Relaxed structures: amorphous SiO2/HfO2 with an oxide layer of 50% Nb and 50% Pm

Each slab has the added oxide between SiO2 below and HfO2 above. Learned potentials melted, quenched and relaxed it. DFT then relaxed only its middle, for up to 12 steps.

A slab (Hf24Nb4O112Pm4Si24), relaxed in r2SCAN:
168
Lattice="10.5 0 0 0 10.5 0 0 0 30" pbc="T T F"
O 3.78 10.468 5.415
O 1.109 0.936 5.494
O 9.047 0.356 5.705
O 6.567 9.819 5.674
O 8.426 7.992 5.832
Si 2.573 0.771 6.175
Si 8.095 9.594 6.206
Si 10.237 1.318 6.329
O 10.096 2.97 6.339
O 6.473 6.124 6.331
Si 5.128 10.182 6.339
O 3.135 2.263 6.513
O 8.878 5.301 6.578
Si 7.968 6.648 6.688
O 5.051 3.951 6.859
O 5.435 1.147 7.021
O 4.681 8.892 7.224
Si 4.541 2.48 7.309
Si 9.962 4.317 7.301
Si 5.628 5.337 7.482
O 0.673 5.413 7.581
O 2.347 10.496 7.61
O 8.275 9.634 7.819
O 10.433 0.871 7.884
O 2.32 7.533 7.999
O 4.578 6.407 8.089
Si 3.906 7.888 8.238
O 7.896 7.128 8.257
Si 0.96 6.769 8.475
O 10.276 7.886 8.462
Si 1.273 0.52 8.715
O 9.624 3.639 8.748
O 6.603 4.826 8.68
Si 8.754 8.41 8.771
O 4.354 2.448 8.916
O 1.898 1.885 9.345
O 4.049 8.676 9.598
Si 3.169 2.651 9.967
O 1.075 6.273 10.024
O 2.674 4.193 10.054
O 0.973 10.185 10.106
Si 9.348 3.533 10.308
Si 6.691 4.992 10.31
O 8.402 8.711 10.303
O 8.981 2.015 10.727
O 8.191 4.564 10.74
O 6.432 6.502 10.84
Si 1.532 4.988 10.863
O 0.183 4.042 11.111
O 5.68 4.051 11.152
Si 3.832 8.73 11.18
O 3.925 2.19 11.327
Si 1.562 0.094 11.644
O 3.121 7.361 11.639
O 3.111 10.105 11.567
O 6.63 1.69 11.821
O 5.324 8.732 11.8
Si 5.342 2.677 11.946
Si 8.543 8.792 11.894
O 1.349 1.619 12.031
Si 8.223 1.469 12.077
Si 6.02 7.322 12.185
O 8.466 10.356 12.337
O 2.012 5.092 12.411
O 9.84 7.988 12.386
O 7.408 7.999 12.823
O 0.978 9.779 12.923
O 5.195 6.428 13.224
O 8.915 2.283 13.298
Pm 0.707 3.22 13.381
Nb 3.075 6.538 13.448
O 5.04 2.819 13.538
Si 0.33 8.47 13.588
O 1.347 7.278 13.945
O 3.674 8.35 14.149
O 6.644 0.896 14.69
O 9.939 4.948 14.658
O 3.433 5.312 14.754
O 9.946 8.845 14.935
Nb 5.006 1.797 15.173
Pm 7.364 9.078 15.185
O 2.994 1.918 15.364
O 0.35 2.155 15.389
Pm 8.531 2.002 15.565
O 5.686 7.828 15.908
Nb 3.895 8.798 15.895
O 4.718 10.491 16.051
Pm 5.138 5.61 16.246
O 2.079 9.266 16.185
Si 1.679 2.078 16.325
O 5.661 3.041 16.313
Nb 9.508 5.582 16.274
O 8.227 6.91 16.351
O 8.329 0.017 16.668
O 8.341 3.982 16.668
O 0.476 6.735 16.804
O 3.446 7.068 16.823
Hf 0.289 8.661 16.879
O 1.841 3.509 17.112
O 1.382 0.934 17.452
O 9.322 8.72 18.341
O 6.755 5.514 18.438
O 8.874 1.931 18.495
O 4.114 5.252 18.46
O 9.371 5.358 18.457
O 4.056 9.027 18.515
O 1.494 8.699 18.645
O 6.824 8.79 18.581
O 3.598 1.938 18.721
Hf 7.983 3.778 18.685
Hf 2.848 7.236 18.685
Hf 8.118 10.384 18.682
Hf 2.529 0.033 18.854
Hf 2.636 3.826 18.884
Hf 7.999 7.153 18.9
O 1.675 5.748 19.346
O 6.323 0.429 19.655
O 6.315 3.433 19.794
O 0.987 3.429 19.949
Hf 5.364 8.956 20.046
Hf 5.018 1.874 20.144
Hf 5.361 5.395 20.071
O 1.264 0.577 20.178
Hf 10.263 1.77 20.154
Hf 10.446 5.294 20.182
O 6.455 7.131 20.342
O 3.945 7.151 20.437
O 8.971 0.239 20.517
O 9.031 3.712 20.511
O 9.153 6.874 20.522
O 3.932 0.075 20.581
O 3.898 3.73 20.608
O 5.046 1.884 22.224
O 10.293 1.884 22.219
O 5.045 5.385 22.225
O 10.296 5.38 22.217
O 5.048 8.881 22.223
O 10.295 8.881 22.218
O 2.52 1.887 22.421
O 7.766 1.885 22.412
O 2.518 5.387 22.419
O 7.768 5.387 22.412
O 2.518 8.888 22.42
O 7.77 8.885 22.413
Hf 3.634 0.137 22.712
Hf 8.883 0.137 22.7
Hf 3.634 3.638 22.709
Hf 8.883 3.636 22.698
Hf 3.632 7.138 22.711
Hf 8.884 7.136 22.699
Hf 1.047 1.885 23.805
Hf 6.3 1.883 23.806
Hf 1.046 5.383 23.805
Hf 6.301 5.386 23.806
Hf 1.045 8.885 23.806
Hf 6.302 8.882 23.806
O 2.194 0.136 24.236
O 5.008 0.135 24.181
O 7.449 0.134 24.228
O 10.254 0.135 24.174
O 2.195 3.636 24.233
O 5.006 3.638 24.181
O 7.447 3.636 24.225
O 10.253 3.636 24.173
O 2.192 7.136 24.234
O 5.006 7.14 24.181
O 7.449 7.134 24.229
O 10.252 7.136 24.174

A slab (Hf24Nb4O112Pm4Si24), relaxed in r2SCAN:
168
Lattice="10.5 0 0 0 10.5 0 0 0 30" pbc="T T F"
O 2.121 7.28 5.439
O 0.8 4.905 5.455
O 3.674 9.359 5.744
O 4.831 1.484 5.849
O 0.813 2.128 5.801
O 10.127 7.461 5.81
O 3.021 3.514 5.916
Si 0.868 6.426 6.023
O 6.137 9.443 6.08
Si 1.425 3.586 6.204
O 0.05 10.174 6.213
Si 4.831 10.38 6.323
Si 3.241 7.932 6.411
Si 4.372 2.923 6.604
O 5.405 4.219 6.589
O 4.287 6.705 6.596
O 6.742 6.724 6.832
Si 9.913 8.779 6.764
Si 0.687 0.964 6.95
O 8.355 8.876 6.994
Si 6.857 8.357 7.076
Si 5.452 5.758 7.202
O 1.055 6.288 7.642
O 2.126 0.716 7.693
O 1.073 3.748 7.779
O 2.691 8.242 7.929
O 4.603 10.493 7.915
O 4.023 2.496 8.148
O 10.264 1.556 8.174
O 0.096 8.623 8.226
Si 3.498 0.993 8.545
Si 1.317 7.613 8.532
O 6.269 8.581 8.562
O 5.309 5.519 8.809
Si 0.381 2.865 8.933
O 9.744 3.718 9.659
O 3.747 1.038 10.139
O 1.426 2.335 10.05
O 1.15 7.241 10.102
Si 6.119 8.593 10.134
Si 5.432 5.72 10.435
O 4.643 9.146 10.53
O 6.24 7.105 10.734
O 7.378 9.442 10.693
O 3.916 5.839 10.988
Si 9.682 4.176 11.22
O 9.547 5.78 11.185
O 1.964 9.891 11.162
O 9.795 0.098 11.321
O 6.264 4.66 11.358
Si 0.127 6.975 11.362
Si 4.171 1.639 11.588
Si 1.541 2.699 11.627
Si 3.505 9.507 11.633
O 9.577 8.162 11.666
Si 8.645 9.483 11.7
O 5.574 2.322 11.836
O 0.725 4.042 11.872
O 3.091 2.772 11.998
O 8.707 3.259 12.038
Si 0.741 10.462 12.074
O 4.087 0.282 12.502
O 0.929 1.513 12.554
O 1.135 6.656 12.607
O 3.428 8.301 12.65
Si 5.872 3.728 12.668
Hf 3.234 6.354 12.754
O 8.01 9.94 13.108
O 4.653 4.556 13.389
O 0.684 9.628 13.434
Pm 8.717 1.877 13.771
O 6.745 3.102 13.924
O 4.776 6.964 14.212
Pm 6.275 8.995 14.28
O 7.714 7.076 14.373
O 2.587 5.505 14.54
O 9.986 3.698 14.736
Pm 0.293 5.923 14.813
Si 0.43 9.575 15.045
O 6.778 0.592 15.338
Nb 4.381 5.514 15.318
O 9.844 0.237 15.427
O 0.104 8.081 15.478
O 4.38 1.604 15.724
O 1.863 10.091 15.747
Si 7.618 6.915 15.936
Nb 6.26 2.374 15.994
O 5.464 4.101 15.955
O 1.585 2.334 16.052
O 8.258 2.457 16.236
O 4.718 9.025 16.305
Nb 2.789 1.064 16.448
O 6.065 6.585 16.495
O 7.487 8.503 16.476
Hf 10.249 3.111 16.563
O 8.566 5.89 16.745
O 0.71 4.901 16.876
O 3.571 5.82 16.987
Pm 8.331 0.182 17.174
Nb 5.677 8.252 17.559
O 6.2 2.283 17.868
O 10.121 1.456 18.192
O 2.623 1.173 18.344
O 2.38 9.127 18.441
O 6.336 9.867 18.356
O 9.61 3.889 18.5
O 9.769 9.331 18.491
O 2.707 3.841 18.643
Hf 8.146 5.476 18.728
O 6.175 4.823 18.762
Hf 4.163 5.365 18.805
Hf 0.971 5.093 18.855
Hf 0.93 10.402 18.942
O 4.654 7.378 18.972
O 7.659 7.314 19.122
O 9.989 6.328 19.479
O 2.441 6.284 19.622
Hf 6.234 3.076 19.867
O 7.692 1.546 19.975
Hf 9.663 2.508 20.034
Hf 2.92 8.204 20.022
Hf 9.304 8.17 20.011
O 4.783 1.575 20.118
Hf 2.831 2.444 20.071
Hf 6.163 0.008 20.194
O 0.993 1.351 20.373
O 0.835 3.872 20.494
O 4.4 4.051 20.516
O 8.02 4.079 20.476
O 0.915 9.054 20.544
O 4.46 9.433 20.61
O 7.879 9.464 20.659
O 2.676 2.772 22.2
O 6.174 2.773 22.202
O 9.675 2.768 22.204
O 2.676 8.02 22.216
O 6.174 8.021 22.216
O 9.675 8.017 22.215
O 2.676 0.046 22.403
O 6.179 0.046 22.406
O 9.676 0.041 22.408
O 2.675 5.298 22.401
O 6.181 5.298 22.406
O 9.678 5.296 22.402
Hf 0.926 4.183 22.686
Hf 4.427 4.186 22.686
Hf 7.928 4.184 22.689
Hf 0.928 9.431 22.699
Hf 4.426 9.433 22.699
Hf 7.925 9.431 22.701
Hf 2.678 1.522 23.785
Hf 6.177 1.521 23.787
Hf 9.677 1.517 23.788
Hf 2.677 6.765 23.795
Hf 6.178 6.767 23.797
Hf 9.678 6.764 23.795
O 0.927 0.373 24.218
O 4.427 0.375 24.216
O 7.927 0.372 24.221
O 0.929 2.812 24.157
O 4.423 2.814 24.157
O 7.923 2.81 24.159
O 0.926 5.618 24.217
O 4.427 5.619 24.215
O 7.932 5.617 24.22
O 0.927 8.059 24.171
O 4.425 8.059 24.171
O 7.922 8.058 24.173

A slab (Hf24Nb4O112Pm4Si24), relaxed in r2SCAN:
168
Lattice="10.5 0 0 0 10.5 0 0 0 30" pbc="T T F"
O 8.537 1.519 5.43
O 7.318 6.586 5.532
O 7.627 9.33 5.466
O 8.149 4.062 5.705
O 9.685 7.836 5.662
O 0.241 3.421 5.772
O 1.026 5.926 5.936
Si 9.214 2.897 6.089
O 5.529 4.662 6.077
Si 8.112 7.9 6.096
Si 7.677 0.293 6.16
O 2.837 4.144 6.324
Si 7.079 5.138 6.266
Si 0.442 7.311 6.514
O 6.146 0.677 6.594
Si 1.261 4.443 6.574
O 1.574 8.473 6.78
Si 4.309 4.074 7.002
O 4.557 2.524 7.315
O 8.451 0.153 7.578
O 9.367 2.627 7.687
O 7.882 7.853 7.717
Si 5.653 1.527 7.913
O 7.405 5.312 7.858
O 10.353 6.924 7.965
O 3.285 7.091 8.078
O 0.984 4.418 8.193
Si 2.449 8.462 8.164
Si 8.473 1.536 8.447
O 4.376 4.827 8.437
O 7.002 2.208 8.516
O 3.362 9.729 8.512
Si 7.291 6.694 8.706
O 5.745 7.101 8.854
Si 4.351 6.326 9.013
O 5.328 0.552 9.133
O 1.518 8.348 9.449
Si 0.3 7.312 9.52
Si 0.466 4.403 9.714
Si 4.192 10.166 9.811
O 8.851 1.093 9.978
O 9.402 4.059 10.128
O 7.882 6.741 10.186
O 0.667 5.924 10.25
O 9.882 8.201 10.494
O 1.34 3.341 10.561
O 3.905 6.38 10.574
O 4.655 8.863 10.616
O 3.515 0.634 10.934
O 7.662 9.373 11.032
Si 8.419 7.977 11.102
Si 3.962 7.707 11.541
Nb 7.881 0.693 11.644
Si 8.888 3.872 11.664
O 6.048 0.788 11.832
O 7.994 2.578 11.929
Si 4.496 1.138 12.18
O 4.437 2.759 12.232
Si 1.148 3.042 12.153
O 8.006 5.077 12.243
O 2.576 8.15 12.172
O 1.184 1.526 12.57
O 10.227 3.767 12.621
O 5.053 7.477 12.736
O 8.487 7.574 12.667
O 2.203 4.012 12.939
Pm 2.01 10.031 13.188
Si 3.732 3.694 13.326
O 8.643 0.301 13.396
Si 8.188 6.179 13.401
O 3.987 0.383 13.467
O 4.511 5.065 13.503
Si 5.154 6.465 13.964
O 6.765 6.218 14.218
O 9.34 5.755 14.424
O 3.659 2.901 14.744
Si 8.964 0.782 14.947
O 9.577 2.268 14.916
Hf 10.067 4.101 15.245
O 2.324 9.24 15.349
O 4.556 6.851 15.413
O 10.134 10.331 15.636
O 7.6 0.931 15.876
O 1.475 4.247 15.906
O 6.519 3.611 16.02
Pm 2.448 6.429 16.324
Nb 2.9 2.885 16.441
O 7.921 7.792 16.517
O 1.846 1.355 16.581
Pm 6.773 6.072 16.64
Nb 1.254 9.851 16.682
O 4.607 1.562 16.914
Nb 6.493 2.135 16.923
O 9.152 4.454 16.871
O 3.821 4.572 16.983
O 0.853 8.062 17.069
Pm 9.183 8.076 18.233
O 7.834 2.477 18.393
O 2.751 9.769 18.381
O 0.168 10.18 18.55
O 2.843 2.839 18.592
O 7.953 6.053 18.619
O 2.843 6.495 18.579
O 8.004 10.106 18.637
O 5.414 2.94 18.732
O 0.147 6.077 18.692
O 5.351 6.418 18.689
O 10.479 2.779 18.831
O 5.26 9.813 18.816
Hf 9.361 4.572 18.914
Hf 4.048 1.026 18.969
Hf 4.054 4.642 19.022
Hf 4.079 8.135 19.15
Hf 9.249 1.085 19.155
Hf 1.355 6.39 20.237
Hf 1.361 9.802 20.226
Hf 6.779 9.812 20.226
O 2.555 1.037 20.343
Hf 1.421 2.847 20.251
Hf 6.709 2.818 20.309
Hf 6.774 6.315 20.252
O 7.778 8.063 20.283
O 7.901 4.427 20.425
O 2.568 4.62 20.367
O 2.639 8.165 20.493
O 5.274 1.135 20.632
O 0.142 8.115 20.645
O 7.871 1.131 20.651
O 0.096 4.567 20.733
O 5.33 4.612 20.685
O 5.308 8.045 20.727
O 0.066 1.03 20.753
O 1.221 2.825 22.383
O 6.468 2.83 22.362
O 1.219 6.33 22.386
O 6.466 6.334 22.365
O 1.221 9.832 22.384
O 6.466 9.841 22.361
O 3.939 2.833 22.566
O 9.194 2.827 22.57
O 3.937 6.334 22.562
O 9.194 6.331 22.573
O 3.937 9.834 22.564
O 9.193 9.83 22.568
Hf 5.056 1.083 22.845
Hf 5.055 4.584 22.846
Hf 5.054 8.085 22.843
Hf 10.311 1.079 22.865
Hf 10.308 4.579 22.867
Hf 10.309 8.082 22.867
Hf 7.717 9.832 23.949
Hf 2.475 2.83 23.965
Hf 7.716 2.828 23.951
Hf 2.476 6.331 23.965
Hf 7.717 6.332 23.952
Hf 2.476 9.831 23.966
O 1.18 1.083 24.342
O 6.424 1.088 24.321
O 1.179 4.581 24.342
O 6.423 4.585 24.319
O 1.18 8.083 24.342
O 6.424 8.091 24.315
O 3.625 1.08 24.382
O 8.866 1.078 24.384
O 3.623 4.583 24.38
O 8.863 4.578 24.383
O 3.624 8.081 24.381
O 8.864 8.082 24.385

A slab (Hf24Nb4O112Pm4Si24), relaxed in r2SCAN:
168
Lattice="10.5 0 0 0 10.5 0 0 0 29" pbc="T T F"
O 0.289 7.352 5.044
O 8.168 8.371 5.043
O 7.539 0.433 5.203
O 2.95 8.216 5.249
O 5.524 9.154 5.174
O 8.546 5.795 5.252
O 7.878 3.098 5.578
Si 9.219 7.242 5.577
Si 7.068 9.426 5.644
O 3.415 0.221 5.905
O 10.325 4.081 5.949
Si 4.06 9.236 5.904
O 9.895 1.526 5.971
Si 1.636 7.568 5.971
Si 8.265 1.59 6.08
O 1.94 2.366 6.098
Si 8.732 4.411 6.071
Si 0.412 2.685 6.514
O 2.099 6.208 6.743
Si 2.875 1.327 6.949
O 9.375 7.399 7.194
O 1.203 8.597 7.16
O 7.112 9.356 7.276
O 4.313 8.902 7.455
O 4.19 2.051 7.594
O 8.316 4.594 7.615
O 7.849 1.303 7.658
O 9.588 9.929 7.908
Si 10.303 8.498 7.958
O 1.874 0.763 8.138
O 0.317 2.795 8.143
O 5.764 4.244 8.144
O 3.12 4.274 8.168
Si 2.657 5.803 8.218
Si 8.041 10.284 8.244
Si 4.426 3.384 8.497
O 3.954 6.67 8.674
Si 7.256 4.346 8.813
Si 4.673 8.094 8.775
Si 1.017 1.724 9.119
O 6.218 7.762 9.075
O 1.58 6.209 9.365
O 0.023 8.189 9.507
O 7.621 3.134 9.837
O 7.278 5.6 9.815
O 7.637 10.202 9.81
O 10.494 0.81 9.957
O 4.447 2.82 10.038
O 4.287 9.066 9.982
O 1.92 2.5 10.186
Si 6.843 7.015 10.352
Si 1.099 7.373 10.41
O 8.164 7.834 10.853
Si 3.284 2.164 11.006
O 2.024 8.565 11.065
Si 7.971 9.402 11.186
O 3.336 0.547 11.273
Si 3.399 9.42 11.261
Si 10.115 0.871 11.506
Si 7.81 3.061 11.461
O 3.106 5.938 11.58
O 0.232 6.674 11.59
O 5.893 7.089 11.671
O 9.181 2.179 11.79
O 9.272 10.036 11.873
O 8.251 4.568 11.992
O 6.688 2.335 12.297
O 6.782 9.495 12.34
O 3.224 2.983 12.391
O 0.82 1.169 12.525
O 4.193 8.91 12.616
Nb 9.712 5.537 12.675
Si 5.697 8.263 12.794
O 0.407 4.143 12.908
Nb 3.294 4.856 12.916
O 5.102 4.965 13.578
Nb 0.086 2.419 13.864
Pm 7.115 1.031 14.079
O 9.234 6.416 14.162
O 2.274 5.502 14.32
O 5.94 7.846 14.322
O 9.614 0.715 14.418
O 8.933 3.097 14.59
O 5.53 2.672 14.945
O 1.386 2.702 15.05
Si 5.536 4.303 14.989
O 5.304 0.118 15.205
O 7.012 4.764 15.508
Pm 4.325 8.626 15.932
Pm 7.939 6.971 16.027
O 1.042 9.755 15.988
O 4.34 4.72 16.054
O 8.554 9.284 16.13
Nb 10.04 0.085 16.175
Pm 1.847 4.613 16.306
O 7.765 1.315 16.432
Hf 4.718 1.503 16.507
Hf 8.234 3.314 16.512
O 9.664 4.802 16.848
O 10.136 1.949 17.058
O 3.019 7.109 17.127
O 3.437 10.443 17.087
O 6.255 8.578 17.3
O 3.141 2.584 17.47
O 6.049 3.204 17.513
O 6.357 6.113 17.769
O 9.516 7.144 17.832
Hf 7.528 10.118 17.764
O 5.828 0.686 17.995
Hf 4.835 4.853 18.038
O 9.68 10.236 18.289
O 2.737 4.949 18.477
O 8.429 3.416 18.69
Hf 9.616 5.183 18.848
Hf 9.872 1.85 19.032
Hf 2.679 7.064 19.041
Hf 2.943 10.207 18.96
O 1.435 8.81 19.118
O 0.567 3.605 19.173
Hf 6.199 7.561 19.16
O 4.192 8.671 19.186
Hf 6.142 2.196 19.277
Hf 2.605 3.027 19.344
Hf 9.896 8.328 19.302
O 7.824 8.823 19.372
O 1.308 1.128 19.61
O 7.91 1.085 19.641
O 4.639 3.596 19.629
O 4.57 6.26 19.681
O 0.724 6.366 19.677
O 4.234 1.103 19.78
O 8.05 6.155 19.778
O 2.715 7.536 21.349
O 2.723 2.288 21.354
O 6.219 2.284 21.353
O 9.723 2.282 21.353
O 6.222 7.533 21.351
O 9.725 7.533 21.351
O 2.721 5.009 21.544
O 6.223 5.008 21.544
O 9.722 5.005 21.54
O 2.723 10.261 21.545
O 6.222 10.257 21.543
O 9.722 10.257 21.542
Hf 0.973 0.877 21.836
Hf 4.473 0.878 21.837
Hf 7.973 0.875 21.835
Hf 0.971 6.127 21.833
Hf 4.472 6.125 21.832
Hf 7.974 6.124 21.833
Hf 2.721 3.542 22.937
Hf 6.222 3.54 22.936
Hf 9.722 3.541 22.935
Hf 2.72 8.79 22.933
Hf 6.221 8.79 22.932
Hf 9.722 8.789 22.934
O 0.972 2.25 23.308
O 7.971 2.249 23.305
O 4.473 2.25 23.309
O 0.971 7.498 23.306
O 4.468 7.5 23.3
O 7.974 7.499 23.303
O 0.97 4.691 23.362
O 4.471 4.692 23.362
O 7.973 4.691 23.363
O 0.971 9.941 23.363
O 4.472 9.94 23.362
O 7.971 9.94 23.362

A slab (Hf24Nb4O112Pm4Si24), relaxed in r2SCAN:
168
Lattice="10.5 0 0 0 10.5 0 0 0 30" pbc="T T F"
O 8.62 4.161 5.396
O 5.714 4.137 5.589
O 0.747 5.16 5.554
O 2.702 7.331 5.682
O 5.277 7.773 5.868
O 3.892 2.138 6.016
O 7.341 6.293 6.005
Si 7.195 4.681 6.067
Si 10.064 4.243 6.216
O 3.81 9.864 6.194
O 3.202 4.806 6.305
Si 2.022 5.938 6.271
Si 4.367 3.67 6.439
Si 3.845 8.242 6.436
O 0.061 2.708 6.565
Si 6.628 7.547 6.722
O 7.486 8.92 6.654
O 9.301 0.423 6.835
Si 3.911 0.792 6.974
Si 8.727 9.537 7.486
O 7.202 4.192 7.605
O 9.757 8.275 7.568
Si 9.943 1.676 7.689
O 9.688 4.899 7.667
O 1.394 6.51 7.654
O 2.667 0.768 7.985
O 5.21 1.019 7.97
O 4.679 3.568 8.028
O 3.847 7.892 8.04
O 6.277 7.185 8.289
Si 0.535 7.675 8.374
Si 8.517 4.153 8.524
O 8.979 2.593 8.641
O 1.433 8.998 8.618
O 0.371 0.977 8.821
O 8.257 10.079 8.936
Si 1.675 0.043 9.022
Si 5.148 2.332 8.957
Si 4.896 7.31 9.147
O 0.108 6.866 9.734
O 6.496 2.637 9.823
O 8.229 7.657 9.807
O 8.547 4.977 9.917
O 4.427 6.003 9.926
O 3.895 2.348 10.052
O 5.079 8.478 10.24
Si 9.153 6.444 10.289
Si 8.343 9.196 10.345
O 2.29 0.066 10.517
O 5.666 0.537 10.94
O 9.805 9.483 11.019
Si 6.809 1.672 11.138
O 1.647 3.422 11.238
O 8.379 1.452 11.319
Si 3.218 3.121 11.359
Si 4.343 5.904 11.55
O 7.278 9.047 11.592
Si 5.773 8.421 11.706
Hf 3.849 0.287 11.785
O 4.227 4.343 11.823
O 9.133 6.411 11.898
O 2.987 6.589 12.087
Pm 10.256 2.544 12.15
O 5.64 6.787 12.168
O 1.445 8.639 12.365
O 3.441 2.028 12.525
Si 0.063 9.484 12.451
O 6.316 2.278 12.606
O 4.837 9.215 12.706
O 0.238 0.444 13.098
Si 2.021 7.315 13.132
Si 9.657 6.917 13.302
O 8.619 3.938 13.364
O 0.696 6.383 13.483
O 9.67 8.555 13.494
O 3.067 0.053 13.845
Nb 7.041 3.275 14.007
O 5.884 4.607 14.278
O 0.142 2.665 14.508
O 8.743 6.49 14.54
O 2.793 7.686 14.488
Pm 6.175 6.654 15.135
Nb 3.118 9.495 15.223
Nb 0.293 0.915 15.265
O 4.997 8.753 15.529
O 1.188 9.632 15.623
O 9.2 0.22 15.661
O 7.754 2.753 15.728
Pm 9.566 4.539 15.663
Pm 9.645 8.261 16.236
O 6.47 0.411 16.351
O 7.346 8.325 16.449
O 0.323 6.194 16.542
O 3.652 0.212 16.621
O 7.521 5.543 16.557
Si 6.103 9.357 16.586
O 4.472 6.384 16.804
O 0.746 1.526 16.999
Hf 7.489 1.723 17.49
O 5.477 9.264 18.138
O 7.008 3.482 18.199
O 9.61 9.509 18.235
O 9.543 4.405 18.258
O 2.229 7.283 18.287
O 2.325 4.714 18.369
Nb 3.838 6.017 18.413
O 9.225 6.968 18.392
Hf 4.148 0.436 18.535
Hf 7.637 5.528 18.464
Hf 0.559 5.998 18.516
Hf 0.364 0.517 18.707
O 2.218 10.117 18.688
O 9.006 1.608 18.816
O 5.574 5.223 18.829
O 5.995 1.422 18.96
O 3.703 2.291 19.202
Hf 5.681 3.345 19.775
O 7.274 7.168 19.772
O 0.733 2.102 19.938
Hf 9.461 3.251 19.925
O 4.134 7.346 19.856
Hf 9.2 8.4 19.898
Hf 2.243 8.518 19.929
Hf 2.284 3.438 19.974
Hf 5.886 8.529 20.02
O 0.53 7.346 20.109
O 7.622 4.251 20.422
O 0.52 4.61 20.378
O 7.561 9.662 20.439
O 4.115 9.867 20.389
O 3.979 4.483 20.484
O 0.429 9.814 20.462
O 2.288 3.331 22.067
O 5.787 3.336 22.064
O 9.295 3.331 22.066
O 2.292 8.58 22.074
O 5.79 8.585 22.072
O 9.3 8.58 22.075
O 2.287 0.608 22.27
O 5.789 0.61 22.264
O 9.292 0.607 22.268
O 2.29 5.859 22.267
O 5.791 5.863 22.259
O 9.292 5.859 22.264
Hf 4.041 4.748 22.548
Hf 7.54 4.749 22.547
Hf 0.541 4.746 22.552
Hf 0.541 9.994 22.561
Hf 4.038 9.997 22.557
Hf 7.539 9.997 22.556
Hf 5.788 2.086 23.648
Hf 2.288 2.086 23.654
Hf 9.289 2.083 23.653
Hf 2.291 7.331 23.659
Hf 5.792 7.332 23.654
Hf 9.294 7.33 23.658
O 0.539 3.379 24.028
O 4.038 3.381 24.023
O 7.537 3.38 24.018
O 0.544 8.627 24.037
O 4.04 8.629 24.031
O 7.542 8.628 24.028
O 0.537 0.938 24.083
O 4.039 0.94 24.079
O 7.537 0.94 24.077
O 0.54 6.184 24.08
O 4.044 6.186 24.076
O 7.541 6.186 24.075
